Relaxed surfaces of CSiN2 (Pmn21)

Miller indices refer to the conventional cell with roughly a = 2.6 Å, b = 4.3 Å, c = 6.1 Å. A slab's termination, or an adsorbate's site, needn't be the most stable one. Unless it was free, the lattice is the bulk crystal's, which may come from another functional.

A (101) slab (10 C, 20 N and 10 Si atoms), relaxed in r2SCAN with the first 16 atoms held:
40
Lattice="4.4335 0 0 0 6.6688 0 0 0 24.8156" pbc="T T F"
Si 1.305 2.971 10.346
Si 3.128 6.305 10.346
N 0.178 0.453 10.697
N 4.255 3.788 10.697
N 2.27 2.785 11.699
N 2.164 6.119 11.699
C 0.955 0.201 12.022
C 3.479 3.535 12.022
Si 1.305 1.931 12.765
Si 3.128 5.265 12.765
N 4.255 2.747 13.116
N 0.178 6.082 13.116
N 2.27 1.745 14.119
N 2.164 5.079 14.119
C 3.479 2.495 14.441
C 0.955 5.829 14.441
N 2.247 1.902 6.912
N 2.187 5.236 6.912
C 1.163 2.32 7.436
C 3.27 5.654 7.436
Si 3.198 0.835 7.83
Si 1.235 4.17 7.83
N 0.271 1.547 8.349
N 4.162 4.881 8.349
N 2.258 0.567 9.262
N 2.176 3.901 9.262
C 0.993 1.224 9.65
C 3.44 4.559 9.65
Si 1.353 0.884 15.25
Si 3.08 4.218 15.25
N 4.257 1.702 15.438
N 0.176 5.036 15.438
C 3.66 1.177 16.614
C 0.774 4.511 16.614
N 2.303 0.973 16.666
N 2.131 4.308 16.666
N 4.367 0.867 17.639
N 0.067 4.202 17.639
Si 1.485 1.214 18.265
Si 2.949 4.549 18.265

A (110) slab (10 C, 20 N and 10 Si atoms), relaxed in r2SCAN:
40
Lattice="5.1567 0 0 0 6.1267 0 0 0 24.0912" pbc="T T F"
Si 1.277 3.076 6.872
N 0.625 4.936 6.956
N 2.772 5.657 7.026
Si 4.193 4.953 7.493
C 1.654 5.508 7.656
C 3.856 3.116 7.776
N 5.003 2.453 7.993
N 2.584 2.89 8.306
N 1.56 5.699 9.12
N 4.353 5.302 9.177
Si 0.047 1.796 9.596
C 2.581 3.015 9.818
C 0.255 6.021 9.822
Si 2.903 4.912 9.912
N 3.702 2.182 10.303
N 1.278 2.664 10.462
N 0.253 5.763 11.362
N 3.029 5.345 11.516
Si 3.848 1.846 11.942
C 1.262 3.023 11.964
Si 1.534 4.91 12.149
C 4.12 6.086 12.127
N 2.353 2.282 12.575
N 5.13 2.7 12.729
N 4.104 5.728 13.629
N 1.681 5.245 13.788
Si 2.479 1.849 14.179
C 5.127 2.958 14.269
C 2.802 6.078 14.273
Si 0.178 4.859 14.495
N 1.029 2.239 14.914
N 3.822 2.635 14.972
N 2.798 5.953 15.786
N 0.38 5.516 16.099
C 1.526 0.053 16.316
C 3.728 2.445 16.435
Si 1.189 1.89 16.598
N 4.757 1.872 17.135
N 2.61 2.594 17.065
Si 4.105 0.013 17.219

A (111) slab (10 C, 20 N and 10 Si atoms), relaxed in r2SCAN with the first 16 atoms held:
40
Lattice="5.1567 0 0 1.3451 6.5317 0 0 0 24.5815" pbc="T T F"
Si 1.344 6.161 10.331
C 2.615 0.728 10.761
N 4.418 2.996 11.108
N 5 6.28 11.057
N 1.641 3.529 11.179
N 1.275 0.2 11.35
Si 2.916 2.433 11.582
C 5.457 3.547 11.97
Si 5.156 5.376 12.455
C 2.615 6.475 12.885
N 3.073 2.211 13.232
N 3.655 5.495 13.181
N 5.453 2.744 13.303
N 1.275 5.947 13.474
Si 1.571 1.648 13.705
C 4.112 2.763 14.094
N 4.221 5.08 7.158
N 2.043 5.526 7.263
Si 1.252 0.873 7.765
C 3.089 4.884 7.792
Si 5.659 5.278 7.887
N 4.739 0.423 8.779
C 3.751 1.45 8.893
N 5.757 3.967 8.992
N 2.975 4.213 9.058
N 2.462 0.976 9.298
Si 4.316 3.159 9.395
C 1.671 4.312 9.888
Si 3.851 4.616 14.597
C 1.263 5.287 14.78
N 5.296 5.002 15.324
N 4.063 2.041 15.395
N 1.613 1.693 15.451
N 2.421 4.937 15.489
C 2.763 2.206 16.041
Si 5.278 1.384 16.479
Si 2.464 3.836 16.929
C 5.045 4.106 17.814
N 3.846 4.248 17.834
N 1.092 3.954 17.902

A (112) slab (12 C, 24 N and 12 Si atoms), relaxed in r2SCAN with the first 18 atoms held:
48
Lattice="5.1567 0 0 -2.4666 7.6187 0 0 0 24.0984" pbc="T T F"
N -1.192 5.744 9.955
N 4.418 0.878 10.502
Si 1.344 4.134 10.638
N 1.641 1.37 10.719
Si 2.916 0.205 10.8
N -0.157 4.046 11.369
C -1.197 5.07 11.358
C 0.301 1.167 11.484
N 2.62 4.399 11.776
N 0.606 7.151 12.323
N 0.296 0.024 12.54
Si -0.001 2.788 12.459
Si -0.895 6.478 12.621
N 3.655 2.7 13.19
C 2.615 3.724 13.178
C 1.646 7.44 13.305
N 1.275 3.053 13.597
N -0.739 5.805 14.143
N 2.011 3.958 6.543
N -0.847 4.307 6.741
Si 0.532 3.586 7.121
C 3.069 4.436 7.139
Si 1.167 0.543 7.261
N 2.446 7.128 7.946
N 0.425 2.114 7.997
C 3.732 0.113 8.069
N 0.033 7.194 8.395
Si 2.757 5.541 8.651
Si 4.207 1.71 8.899
N 2.933 2.768 9.278
N 1.216 5.308 9.431
C 0.103 6.345 9.623
C 1.93 2.529 10.063
Si 3.855 1.454 14.296
N 1.639 6.326 14.361
Si 2.891 5.12 14.514
C 1.255 2.054 14.648
N 0.137 1.637 15.102
C 0.317 6.152 15.083
N 2.41 1.494 15.209
N 3.134 4.561 16.129
N 0.368 5.022 16.097
Si 2.406 0.063 16.255
C -0.724 4.397 16.63
C 5.006 0.035 17.182
N 3.803 0.13 17.233
Si 1.667 4.331 17.234
N -1.412 7.512 17.243
